Relaxed crystal structures

BaTe4O9 (C2/c), relaxed in r2SCAN:
{"group": "C2/c", "cell": {"a": 19.693, "b": 4.55, "c": 23.294, "beta": 113.13}, "sites": [["Ba", "8f", 0.2089, 0.2174, 0.1596], ["Te", "8f", 0.0398, 0.323, 0.6528], ["Te", "8f", 0.0831, 0.348, 0.5086], ["Te", "8f", 0.1129, 0.1727, 0.2813], ["Te", "8f", 0.197, 0.0159, 0.4498], ["O", "8f", 0.0064, 0.4975, 0.0566], ["O", "8f", 0.0602, 0.2833, 0.1822], ["O", "8f", 0.0906, 0.2145, 0.746], ["O", "8f", 0.1128, 0.2611, 0.4349], ["O", "8f", 0.1261, 0.2633, 0.6412], ["O", "8f", 0.1361, 0.311, 0.0321], ["O", "8f", 0.1672, 0.0651, 0.8607], ["O", "8f", 0.203, 0.2355, 0.2763], ["O", "8f", 0.2383, 0.1782, 0.551]]}

SrTi4O9 (Pmmn), relaxed in r2SCAN:
{"group": "Pmmn", "origin": 2, "cell": {"a": 3.758, "b": 14.566, "c": 6.33}, "sites": [["Sr", "2a", 0.25, 0.25, 0.2895], ["Ti", "4e", 0.25, 0.5394, 0.6906], ["Ti", "4e", 0.25, 0.6282, 0.2349], ["O", "2b", 0.25, 0.75, 0.1621], ["O", "4e", 0.25, 0.0106, 0.3508], ["O", "4e", 0.25, 0.0984, 0.7567], ["O", "4e", 0.25, 0.5952, 0.9367], ["O", "4e", 0.25, 0.6529, 0.5417]]}
